Relaxed structures from a DFT study of an O vacancy in amorphous In-Ga-Zn oxide (In:Ga:Zn = 2:1:1)

They can include metastable forms and reference structures, such as a clean host or a free molecule. Learned potentials proposed many of the starting structures, and made any amorphous part.

A periodic cell (Ga18In36O98Zn18, charge +2), relaxed in r2SCAN:
170
Lattice="13.0742 0 0 0 13.0742 0 0 0 13.0742" pbc="T T T"
Ga 11.515 0.151 0.026
O 1.003 3.144 0.115
O 8.481 6.012 0.121
In 3.256 9.829 0.291
Zn 12.878 10.429 0.27
O 2.902 0.294 0.415
Zn 7.715 4.335 0.503
O 9.221 9.881 0.547
O 10.969 1.865 0.625
O 8.154 2.386 0.635
In 6.046 2.042 0.724
Zn 2.682 2.295 0.659
O 0.102 6.541 0.654
O 6.017 7.292 0.834
Ga 10.561 8.686 0.802
O 3.18 7.927 1.024
O 12.813 12.338 1.034
In 4.336 6.156 1.314
In 12.557 2.922 1.619
O 12.078 9.373 1.634
O 10.215 12.524 1.554
O 6.117 4.178 1.654
O 2.413 5.34 1.675
O 6.795 11.06 1.667
O 11.265 4.527 1.911
Ga 11.778 6.268 1.856
Zn 8.405 6.877 1.891
Zn 1.553 7.22 1.917
In 5.898 9.137 1.893
Zn 8.737 11.159 2.001
In 9.307 1.31 2.062
O 10.307 7.346 2.054
O 3.552 10.887 2.186
O 5.408 0.993 2.305
O 2.657 2.096 2.554
In 3.571 0.019 2.67
O 7.529 8.317 2.854
In 11.884 12.418 2.94
O 1.523 8.699 3.143
O 12.546 1.371 3.161
O 8.09 0.148 3.334
O 0.662 3.695 3.33
In 2.808 4.055 3.326
O 8.335 5.356 3.277
Zn 9.987 4.316 3.361
O 4.432 5.403 3.423
O 12.714 6.658 3.449
Ga 6.291 4.665 3.454
Ga 3.096 9.561 3.477
O 4.643 8.547 3.579
O 9.766 2.456 3.671
In 12.59 8.921 3.673
O 9.276 10.574 3.763
O 12.997 11.038 3.956
O 1.923 0.124 4.075
In 6.458 1.181 4.125
Ga 1.176 1.87 4.152
Ga 8.117 9.263 4.272
Ga 12.989 5.056 4.388
O 6.39 3.213 4.609
O 4.679 0.061 4.682
O 11.344 4.394 4.926
O 6.402 5.986 4.903
Ga 8.21 6.224 4.948
Ga 1.398 11.669 4.882
O 10.853 12.781 4.928
In 11.218 1.843 5.006
O 2.898 10.611 5.025
O 2.74 2.729 5.11
In 4.538 6.947 5.087
In 8.776 12.137 5.087
O 8.85 7.887 5.26
O 1.414 5.294 5.42
O 6.972 10.248 5.423
O 11.732 9.21 5.553
Zn 5.678 11.778 5.59
O 0.091 2.017 5.741
O 2.758 7.915 5.796
Zn 3.807 1.284 5.921
O 7.146 0.125 5.968
O 8.459 5.021 6.318
In 11.656 11.239 6.253
Zn 2.819 4.225 6.38
Zn 1.439 6.865 6.533
O 0.547 11.804 6.491
In 6.343 4.097 6.576
O 4.388 5.324 6.594
O 9.565 10.8 6.692
In 10.397 4.447 6.792
In 10.123 8.584 6.784
In 3.422 9.586 6.818
O 10.276 2.279 6.861
O 5.057 2.353 7.096
O 5.098 8.133 7.079
O 5.068 11.035 7.3
O 10.477 6.51 7.403
In 6.637 9.503 7.395
Zn 6.613 1.075 7.612
In 0.21 2.747 7.67
O 3.212 0.338 7.777
O 7.699 2.716 8.054
O 2.134 3.585 8.113
O 0.51 6.545 8.1
O 8.3 8.285 8.05
O 11.896 4.194 8.197
Zn 8.492 6.245 8.206
In 1.346 12.486 8.238
O 6.658 5.387 8.296
Ga 9.344 1.838 8.396
In 4.931 6.467 8.426
O 11.449 8.749 8.434
O 2.665 10.647 8.407
Zn 9.432 11.607 8.478
O 11.363 11.895 8.534
Ga 11.867 6.953 8.566
Ga 4.284 12.044 8.708
O 8.509 0.183 8.774
O 0.285 1.1 8.817
In 3.77 2.254 8.832
O 5.564 0.345 9.212
O 3.138 6.335 9.354
In 1.4 5.207 9.451
O 6.575 9.85 9.516
O 9.042 5.073 9.687
O 10.623 2.148 9.778
In 7.243 3.893 9.81
Ga 8.211 9.003 9.817
O 5.002 3.605 9.878
In 11.921 10.167 9.868
O 0.509 11.634 9.936
In 11.891 0.264 10.034
O 9.524 10.287 9.975
Ga 11.486 4.048 10.054
O 11.724 6.127 10.233
O 0.246 3.709 10.326
In 7.211 0.223 10.528
O 5.321 7.327 10.523
O 0.37 8.85 10.526
In 1.983 10.237 10.461
O 3.813 11.676 10.51
O 2.733 1.656 10.576
Zn 5.196 9.393 10.814
O 7.842 2.146 10.917
O 8.291 7.65 10.994
Ga 3.395 6.954 11.108
Zn 0.986 2.24 11.267
O 3.306 8.829 11.289
In 9.791 6.134 11.45
O 1.573 6.155 11.432
In 3.933 0.386 11.643
Ga 4.814 4.081 11.629
O 10.267 0.113 11.672
O 10.623 4.134 11.717
In 12.875 7.298 11.719
O 7.646 11.658 11.726
O 6.621 4.612 11.801
O 12.968 0.702 11.854
In 9.683 2.281 11.894
O 11.637 10.809 11.888
In 6.706 6.76 12.014
In 9.599 11.072 11.963
O 4.015 5.593 12.305
O 10.933 7.73 12.331
O 5.844 0.24 12.477
O 1.592 10.755 12.589
O 4.368 2.665 12.727
O 5.276 10.086 12.735
Zn 1.23 12.686 12.863
Ga 6.355 11.57 13.047
Zn 1.438 5.057 13.059

A periodic cell (Ga18In36O98Zn18, charge +2), relaxed in HSE06:
170
Lattice="13.0742 0 0 0 13.0742 0 0 0 13.0742" pbc="T T T"
Ga 11.523 0.173 0.019
O 1.008 3.15 0.132
O 8.469 6.004 0.13
Zn 12.867 10.434 0.247
In 3.261 9.849 0.288
O 2.896 0.293 0.405
Zn 7.716 4.313 0.5
O 9.266 9.898 0.524
O 10.984 1.875 0.617
O 8.163 2.347 0.613
O 0.1 6.552 0.631
Zn 2.69 2.285 0.661
In 6.053 2.018 0.753
O 5.977 7.303 0.825
Ga 10.579 8.678 0.775
O 3.134 7.966 1.028
O 12.8 12.336 1.015
In 4.282 6.223 1.32
In 12.563 2.925 1.629
O 12.099 9.348 1.614
O 6.811 11.035 1.636
O 10.223 12.546 1.584
O 6.184 4.09 1.698
O 2.398 5.365 1.693
Ga 11.791 6.273 1.84
O 11.294 4.535 1.909
Zn 8.434 6.861 1.915
Zn 1.514 7.245 1.929
In 5.922 9.13 1.899
O 10.324 7.349 2.031
Zn 8.762 11.138 1.987
In 9.309 1.319 2.059
O 3.534 10.904 2.188
O 5.407 0.963 2.32
O 2.671 2.096 2.558
In 3.57 0.021 2.687
O 7.544 8.322 2.857
In 11.903 12.453 2.929
O 12.578 1.377 3.155
O 1.514 8.713 3.175
O 0.675 3.7 3.334
In 2.815 4.05 3.304
O 8.359 5.358 3.305
O 8.093 0.209 3.36
Zn 10.016 4.327 3.366
O 4.438 5.392 3.394
O 12.728 6.667 3.428
Ga 6.292 4.648 3.465
Ga 3.095 9.569 3.469
O 9.841 2.458 3.638
O 4.634 8.541 3.552
In 12.587 8.941 3.659
O 9.22 10.595 3.778
O 12.985 11.06 3.944
O 1.928 0.127 4.085
In 6.443 1.183 4.14
Ga 1.185 1.88 4.158
Ga 8.096 9.265 4.297
Ga 12.998 5.067 4.376
O 6.39 3.211 4.641
O 4.684 0.066 4.706
O 11.352 4.432 4.929
O 6.397 5.997 4.878
Ga 1.392 11.668 4.876
O 10.861 12.793 4.925
In 11.226 1.842 5.018
Ga 8.201 6.228 4.961
O 2.883 10.602 5.026
O 2.745 2.738 5.098
In 4.537 6.941 5.077
In 8.79 12.172 5.076
O 8.847 7.89 5.268
O 1.401 5.306 5.427
O 11.716 9.22 5.526
O 6.937 10.204 5.455
Zn 5.691 11.777 5.62
O 0.086 2.043 5.741
O 2.782 7.911 5.809
Zn 3.803 1.292 5.938
O 7.153 0.114 5.971
In 11.653 11.237 6.227
O 8.455 5.041 6.342
Zn 2.808 4.229 6.373
Zn 1.435 6.873 6.528
O 0.534 11.801 6.482
In 6.33 4.084 6.594
O 4.389 5.325 6.577
O 9.585 10.819 6.676
O 10.251 2.302 6.842
In 10.404 4.462 6.778
In 10.126 8.585 6.782
In 3.421 9.589 6.817
O 5.045 2.353 7.124
O 5.086 8.126 7.102
O 5.053 11.025 7.318
O 10.487 6.513 7.397
In 6.617 9.482 7.415
Zn 6.62 1.073 7.623
In 0.212 2.741 7.678
O 3.203 0.337 7.804
O 7.694 2.72 8.065
O 2.128 3.582 8.11
O 0.513 6.548 8.107
O 8.299 8.282 8.051
O 11.886 4.174 8.19
Zn 8.472 6.235 8.195
In 1.345 12.461 8.23
O 6.624 5.366 8.295
Ga 9.344 1.848 8.393
In 4.918 6.458 8.415
O 11.452 8.749 8.423
O 2.648 10.624 8.4
Zn 9.443 11.611 8.472
Ga 11.867 6.954 8.562
O 11.368 11.891 8.555
Ga 4.281 12.051 8.715
O 8.52 0.191 8.774
O 0.283 1.078 8.784
In 3.759 2.264 8.85
O 5.584 0.321 9.213
In 1.397 5.207 9.444
O 3.15 6.295 9.362
O 6.57 9.82 9.519
O 8.989 5.101 9.707
O 10.632 2.137 9.766
In 7.226 3.891 9.819
Ga 8.209 8.988 9.818
O 5.005 3.579 9.915
In 11.932 10.166 9.852
O 0.519 11.62 9.925
In 11.906 0.264 10.024
Ga 11.497 4.046 10.049
O 9.507 10.281 9.966
O 11.714 6.118 10.22
O 0.252 3.705 10.308
In 7.22 0.236 10.522
O 5.317 7.299 10.54
O 0.362 8.848 10.53
In 1.981 10.224 10.455
O 3.778 11.701 10.499
O 2.754 1.681 10.602
Zn 5.194 9.353 10.82
O 7.863 2.146 10.9
O 8.279 7.661 11.023
Ga 3.394 6.94 11.106
Zn 0.99 2.254 11.286
O 3.299 8.816 11.276
O 1.565 6.149 11.416
In 9.772 6.128 11.449
In 3.931 0.382 11.648
O 10.282 0.114 11.675
Ga 4.814 4.079 11.659
O 10.602 4.127 11.687
In 12.869 7.284 11.695
O 7.662 11.692 11.729
O 12.971 0.702 11.836
O 6.614 4.616 11.811
In 9.691 2.27 11.88
O 11.629 10.787 11.859
In 9.605 11.077 11.934
In 6.707 6.749 12.028
O 3.995 5.588 12.326
O 10.935 7.696 12.321
O 5.833 0.236 12.477
O 1.599 10.746 12.581
O 5.261 10.101 12.723
O 4.391 2.672 12.766
Zn 1.229 12.674 12.854
Ga 6.357 11.568 13.03
Zn 1.438 5.072 13.067

A periodic cell (Ga18In36O98Zn18, charge +2), relaxed in r2SCAN:
170
Lattice="13.0742 0 0 0 13.0742 0 0 0 13.0742" pbc="T T T"
Ga 11.509 0.153 0.048
O 0.917 3.098 0.098
O 8.451 6.045 0.149
In 3.267 9.782 0.315
Zn 12.895 10.443 0.276
O 2.897 0.379 0.456
Zn 7.698 4.362 0.529
O 10.945 1.862 0.648
O 9.273 9.879 0.587
In 6.04 2.049 0.72
O 8.134 2.416 0.67
Zn 2.703 2.483 0.722
O 0.146 6.475 0.706
O 5.944 7.33 0.829
Ga 10.606 8.676 0.82
O 3.071 7.827 0.996
O 12.798 12.333 1.071
In 4.323 6.093 1.286
O 2.749 4.737 1.365
In 12.545 2.929 1.639
O 12.193 9.269 1.614
O 10.207 12.532 1.589
O 6.079 4.254 1.666
O 6.806 11.06 1.681
Zn 1.369 7.511 1.808
O 11.243 4.529 1.929
Ga 11.781 6.256 1.908
Zn 8.435 6.887 1.916
In 5.916 9.14 1.921
Zn 8.744 11.16 2.021
In 9.289 1.319 2.083
O 10.333 7.365 2.1
O 3.547 10.886 2.186
O 5.357 1.075 2.328
O 2.555 2.033 2.601
In 3.53 0.045 2.67
O 7.549 8.325 2.868
In 11.871 12.449 2.978
O 12.539 1.398 3.186
O 1.512 8.772 3.203
O 8.059 0.162 3.346
O 0.677 3.763 3.333
In 2.835 4.004 3.337
O 8.342 5.37 3.291
Zn 9.973 4.315 3.39
Ga 6.248 4.709 3.466
O 4.343 5.46 3.456
O 12.72 6.68 3.489
Ga 3.107 9.605 3.516
O 4.635 8.573 3.584
O 9.755 2.455 3.697
In 12.559 8.934 3.731
O 9.284 10.586 3.788
O 12.959 11.046 3.988
O 1.904 0.103 4.132
In 6.434 1.207 4.136
Ga 1.177 1.861 4.158
Ga 8.121 9.274 4.294
Ga 12.989 5.07 4.437
O 6.35 3.247 4.61
O 4.666 0.068 4.679
O 11.333 4.398 4.946
O 6.382 6.033 4.869
Ga 1.37 11.652 4.922
In 11.217 1.862 5.032
Ga 8.194 6.238 4.955
O 10.837 12.8 4.963
O 2.743 2.738 5.132
In 4.507 6.969 5.096
O 2.897 10.629 5.067
In 8.756 12.153 5.102
O 8.835 7.898 5.291
O 6.967 10.27 5.428
O 1.351 5.293 5.539
O 11.712 9.222 5.603
Zn 5.661 11.793 5.598
O 0.094 2.036 5.752
O 2.738 7.929 5.837
Zn 3.792 1.274 5.937
O 7.129 0.143 5.977
O 8.431 5.024 6.319
In 11.625 11.258 6.3
Zn 2.816 4.24 6.396
O 0.531 11.764 6.536
In 6.327 4.095 6.593
O 4.394 5.336 6.602
Zn 1.427 6.888 6.602
O 9.534 10.805 6.72
In 10.369 4.447 6.808
In 10.104 8.59 6.825
O 10.264 2.281 6.88
In 3.421 9.597 6.855
O 5.053 2.35 7.103
O 5.105 8.158 7.073
O 5.064 11.054 7.316
O 10.455 6.509 7.416
In 6.641 9.533 7.405
Zn 6.606 1.078 7.629
In 0.205 2.764 7.688
O 3.205 0.34 7.789
O 7.7 2.714 8.066
O 2.139 3.584 8.131
O 8.281 8.289 8.079
O 11.874 4.202 8.21
Zn 8.475 6.251 8.221
O 0.5 6.564 8.168
O 6.654 5.387 8.307
In 1.342 12.492 8.259
Ga 9.339 1.829 8.415
In 4.941 6.494 8.421
O 2.675 10.659 8.449
O 11.43 8.73 8.479
Zn 9.411 11.598 8.515
Ga 11.841 6.93 8.59
O 11.343 11.883 8.558
Ga 4.281 12.054 8.734
O 8.497 0.179 8.794
O 0.255 1.094 8.809
In 3.769 2.25 8.845
O 5.559 0.356 9.224
O 3.13 6.364 9.331
In 1.414 5.193 9.466
O 6.59 9.911 9.522
O 9.043 5.077 9.694
O 10.613 2.142 9.799
In 7.254 3.888 9.817
Ga 8.192 9.007 9.845
O 5.014 3.604 9.868
In 11.921 10.154 9.896
O 0.493 11.63 9.948
O 9.52 10.278 10.007
In 11.884 0.256 10.052
Ga 11.472 4.047 10.071
O 0.235 3.697 10.321
O 11.703 6.115 10.26
In 7.197 0.214 10.547
O 5.342 7.407 10.457
In 1.984 10.271 10.508
O 3.82 11.701 10.545
O 2.707 1.654 10.573
O 0.38 8.863 10.599
Zn 5.198 9.444 10.813
O 7.831 2.135 10.941
O 8.271 7.659 11.03
Ga 3.406 6.987 11.075
Zn 0.963 2.228 11.293
O 3.308 8.845 11.315
O 1.594 6.133 11.45
In 9.761 6.129 11.477
Ga 4.837 4.093 11.613
O 10.257 0.104 11.697
In 3.91 0.425 11.687
O 10.603 4.13 11.734
In 12.884 7.26 11.72
O 6.652 4.613 11.799
O 7.641 11.655 11.755
O 12.955 0.672 11.873
In 9.671 2.276 11.915
O 11.631 10.789 11.917
In 6.647 6.769 12.014
In 9.594 11.07 11.989
O 4.16 5.688 12.211
O 10.961 7.668 12.384
O 5.835 0.239 12.502
O 1.624 10.784 12.637
O 4.384 2.667 12.691
O 5.271 10.088 12.753
Zn 1.242 12.726 12.948
Zn 1.424 5.013 13.058
Ga 6.343 11.574 13.069

A periodic cell (Ga18In36O98Zn18, charge +2), relaxed in HSE06:
170
Lattice="13.0742 0 0 0 13.0742 0 0 0 13.0742" pbc="T T T"
Ga 11.514 0.179 0.037
Zn 1.431 5.075 0.01
O 1 3.155 0.149
O 8.462 6.01 0.147
In 3.253 9.854 0.306
Zn 12.86 10.439 0.264
O 2.887 0.298 0.42
Zn 7.706 4.321 0.519
O 9.26 9.903 0.54
O 10.975 1.881 0.636
O 8.152 2.356 0.634
O 0.095 6.558 0.648
Zn 2.681 2.288 0.676
In 6.045 2.023 0.77
O 5.971 7.311 0.841
Ga 10.573 8.683 0.79
O 12.793 12.342 1.032
O 3.131 7.971 1.051
In 4.279 6.224 1.337
In 12.555 2.93 1.646
O 12.092 9.353 1.631
O 10.216 12.552 1.601
O 6.17 4.106 1.715
O 2.394 5.37 1.708
O 6.805 11.04 1.653
O 11.289 4.541 1.925
Ga 11.786 6.28 1.856
Zn 8.428 6.868 1.932
Zn 1.51 7.25 1.946
In 5.915 9.136 1.917
O 10.319 7.355 2.047
Zn 8.756 11.142 2.003
In 9.301 1.326 2.077
O 3.525 10.911 2.205
O 5.398 0.973 2.339
O 2.662 2.1 2.574
In 3.563 0.027 2.705
O 7.539 8.329 2.873
In 11.896 12.459 2.945
O 12.572 1.383 3.172
O 1.509 8.718 3.192
In 2.809 4.054 3.321
O 8.354 5.364 3.322
O 8.085 0.218 3.378
O 0.67 3.706 3.351
Zn 10.011 4.334 3.383
O 4.428 5.399 3.414
O 12.724 6.672 3.444
Ga 6.283 4.657 3.484
Ga 3.089 9.575 3.486
O 4.63 8.55 3.573
O 9.837 2.465 3.654
In 12.581 8.946 3.675
O 9.213 10.601 3.795
O 12.977 11.067 3.965
O 1.922 0.133 4.104
In 6.435 1.191 4.159
Ga 1.178 1.886 4.175
Ga 8.089 9.27 4.314
Ga 12.993 5.074 4.394
O 4.678 0.071 4.723
O 6.383 3.218 4.658
O 11.347 4.441 4.946
O 6.39 6.006 4.892
Ga 1.386 11.674 4.895
O 10.852 12.8 4.94
In 11.219 1.848 5.035
Ga 8.195 6.234 4.978
O 2.875 10.607 5.044
O 2.738 2.744 5.115
In 4.529 6.948 5.097
In 8.782 12.178 5.092
O 8.84 7.896 5.285
O 1.393 5.311 5.448
O 11.71 9.222 5.542
O 6.932 10.211 5.472
Zn 5.685 11.783 5.636
O 0.079 2.047 5.759
O 2.774 7.916 5.827
O 7.146 0.12 5.989
Zn 3.795 1.296 5.955
In 11.647 11.24 6.235
Zn 2.802 4.235 6.39
O 8.447 5.047 6.359
Zn 1.427 6.88 6.548
O 0.526 11.805 6.501
In 6.325 4.088 6.614
O 4.385 5.33 6.595
O 9.581 10.825 6.692
In 10.397 4.468 6.795
In 10.119 8.59 6.799
In 3.414 9.594 6.835
O 10.242 2.309 6.858
O 5.038 2.358 7.141
O 5.08 8.131 7.119
O 5.047 11.03 7.335
O 10.479 6.519 7.416
In 6.61 9.488 7.432
Zn 6.612 1.078 7.641
In 0.205 2.746 7.695
O 3.194 0.342 7.82
O 7.686 2.726 8.082
O 2.122 3.587 8.127
O 0.507 6.555 8.127
O 8.292 8.288 8.067
O 11.879 4.179 8.206
Zn 8.465 6.241 8.214
In 1.335 12.467 8.248
O 6.619 5.372 8.315
Ga 9.335 1.853 8.408
In 4.912 6.463 8.433
O 11.445 8.755 8.44
O 2.643 10.631 8.417
Zn 9.438 11.617 8.489
Ga 11.86 6.96 8.58
O 11.362 11.898 8.576
Ga 4.271 12.055 8.731
O 8.511 0.197 8.789
O 0.277 1.085 8.805
In 3.753 2.268 8.867
O 5.574 0.327 9.231
O 3.144 6.299 9.379
In 1.39 5.212 9.461
O 6.563 9.825 9.537
O 8.984 5.105 9.724
O 10.624 2.143 9.782
In 7.221 3.896 9.837
Ga 8.202 8.993 9.835
O 4.998 3.584 9.932
In 11.925 10.172 9.868
O 0.514 11.625 9.944
In 11.895 0.272 10.042
O 9.5 10.287 9.982
Ga 11.489 4.05 10.065
O 11.707 6.123 10.237
O 0.244 3.71 10.324
In 7.212 0.241 10.539
O 0.355 8.851 10.544
In 1.974 10.227 10.472
O 3.773 11.702 10.517
O 2.748 1.685 10.62
O 5.31 7.305 10.557
Zn 5.186 9.361 10.837
O 7.854 2.151 10.919
O 8.273 7.666 11.039
Ga 3.387 6.944 11.122
Zn 0.983 2.257 11.3
O 3.292 8.819 11.295
O 1.558 6.153 11.433
In 9.765 6.132 11.467
O 10.274 0.12 11.694
In 3.924 0.384 11.663
Ga 4.808 4.084 11.676
O 10.595 4.131 11.704
In 12.863 7.289 11.711
O 7.654 11.697 11.745
O 6.607 4.622 11.829
O 12.963 0.707 11.853
In 9.683 2.275 11.898
O 11.62 10.79 11.876
In 9.597 11.084 11.949
In 6.7 6.756 12.044
O 3.989 5.594 12.342
O 10.93 7.7 12.339
O 5.825 0.241 12.496
O 1.591 10.75 12.598
O 5.253 10.106 12.741
O 4.383 2.679 12.784
Zn 1.22 12.679 12.868
Ga 6.349 11.572 13.047

A periodic cell (Ga18In36O98Zn18, charge +2), relaxed in r2SCAN:
170
Lattice="13.0742 0 0 0 13.0742 0 0 0 13.0742" pbc="T T T"
O 0.945 3.169 0.109
Zn 1.575 5.154 0.114
Zn 12.954 10.432 0.134
O 8.426 6.085 0.172
In 3.32 9.14 0.329
O 3.067 0.475 0.548
In 6.162 1.858 0.534
Zn 7.657 4.376 0.505
O 0.069 6.329 0.544
O 5.749 7.439 0.551
O 9.196 9.86 0.557
O 11.02 1.831 0.663
Zn 2.709 2.473 0.731
O 8.155 2.481 0.738
Ga 10.611 8.734 0.836
O 2.748 7.241 0.914
Zn 1.753 12.226 0.915
O 12.908 12.39 0.994
In 4.415 5.964 1.234
O 3.001 4.409 1.3
In 6.221 9.243 1.488
O 6.876 11.245 1.469
In 12.582 2.951 1.641
O 12.088 9.537 1.622
O 10.276 12.524 1.603
O 6.051 4.568 1.736
O 11.272 4.556 1.922
Ga 11.917 6.257 1.869
Zn 8.585 6.889 1.944
Zn 8.777 11.272 1.963
In 9.413 1.349 2.077
O 10.465 7.388 2.129
O 4.272 9.479 2.226
O 5.463 1.41 2.368
O 2.345 1.999 2.698
Zn 1.882 7.137 2.658
O 2.458 11.811 2.731
In 3.678 0.417 2.83
O 7.493 8.292 2.775
In 11.951 12.446 2.889
O 1.584 8.958 3.147
O 8.151 0.214 3.338
O 12.592 1.391 3.256
O 0.649 3.879 3.338
In 2.789 4.065 3.33
Ga 2.969 10.114 3.311
Zn 10.067 4.385 3.4
O 8.398 5.412 3.352
O 3.508 6.076 3.444
O 13.04 6.723 3.364
Ga 6.606 4.671 3.452
In 12.63 9.037 3.619
O 9.823 2.52 3.699
O 9.181 10.587 3.727
O 13.03 11.177 4.065
In 6.566 1.262 4.17
Ga 8.017 9.288 4.216
Ga 1.127 2.006 4.303
Ga 13.002 5.147 4.503
O 6.221 6.156 4.572
O 4.764 0.179 4.667
O 6.47 3.296 4.651
O 11.244 4.861 4.909
Ga 1.508 11.792 4.933
O 1.946 0.468 5.029
In 11.207 1.787 5.045
Ga 8.038 6.32 5.003
O 10.882 12.764 4.98
O 2.817 2.943 5.092
O 3.092 10.727 5.067
In 8.816 12.141 5.084
In 4.333 6.795 5.268
O 8.729 7.952 5.267
O 6.817 10.194 5.343
O 11.696 9.175 5.471
Zn 5.62 11.789 5.569
O 13.024 2.513 5.732
O 1.273 5.381 5.701
Zn 3.612 1.227 5.946
O 2.666 7.964 5.866
O 7.172 0.092 5.951
In 11.739 11.186 6.232
O 8.297 5.06 6.291
Zn 2.746 4.287 6.458
O 0.694 11.38 6.576
In 6.338 3.963 6.707
In 10.29 4.518 6.71
O 4.464 5.218 6.662
Zn 1.339 6.999 6.721
O 9.578 10.779 6.662
O 10.129 2.353 6.758
In 10.102 8.602 6.763
In 3.394 9.624 6.852
O 5.084 8.077 7.011
O 5.005 2.252 7.063
In 6.609 9.488 7.349
O 5.077 11.04 7.301
O 10.357 6.559 7.443
Zn 6.538 0.976 7.584
In 0.133 2.854 7.788
O 3.201 0.284 7.886
O 8.278 8.316 8.035
O 7.624 2.651 8.062
O 2.128 3.564 8.152
O 11.731 4.286 8.152
In 1.349 12.404 8.222
Ga 9.306 1.817 8.306
Zn 8.484 6.28 8.325
O 0.448 6.62 8.283
O 0.1 0.961 8.43
O 6.708 5.357 8.38
In 4.984 6.449 8.44
O 11.468 8.764 8.435
Zn 9.456 11.546 8.469
O 11.377 11.828 8.526
Ga 11.763 6.94 8.613
O 2.779 10.584 8.552
O 8.543 0.147 8.711
In 3.742 2.217 8.836
Ga 4.281 11.993 8.775
O 5.589 0.275 9.185
O 3.116 6.293 9.229
In 1.365 5.158 9.473
O 6.558 9.841 9.471
O 10.525 2.154 9.705
O 9.134 4.989 9.694
O 5.075 3.53 9.809
In 7.317 3.832 9.845
Ga 8.201 9.02 9.807
In 11.852 0.316 9.893
In 11.961 10.173 9.902
Ga 11.295 4.079 9.994
O 9.552 10.254 10.001
O 0.553 11.622 9.963
O 0.104 3.599 10.113
O 11.651 6.141 10.291
In 7.25 0.203 10.449
O 5.327 7.337 10.388
O 2.651 1.767 10.589
O 3.793 11.735 10.61
In 2.039 10.337 10.67
O 0.365 8.978 10.841
Zn 5.189 9.347 10.753
O 8.274 7.561 10.882
O 7.801 2.105 11.03
Ga 3.371 6.859 10.99
O 3.304 8.713 11.288
Zn 0.894 2.328 11.366
O 1.598 6.073 11.385
Ga 4.854 4.008 11.548
In 9.797 6.145 11.54
O 12.741 0.884 11.638
O 7.627 11.57 11.553
In 3.801 0.471 11.684
O 10.583 4.112 11.746
O 10.135 0.124 11.755
O 6.671 4.584 11.795
In 12.891 7.235 11.754
In 9.714 2.239 11.921
In 6.657 6.724 11.913
O 11.643 10.977 11.903
In 9.586 11.097 11.983
O 4.147 5.58 12.127
O 5.82 0.197 12.344
O 10.934 7.774 12.367
O 4.492 2.592 12.64
O 5.288 10.026 12.636
Ga 6.313 11.553 12.832
O 1.837 10.556 12.909
Ga 11.652 0.152 12.953
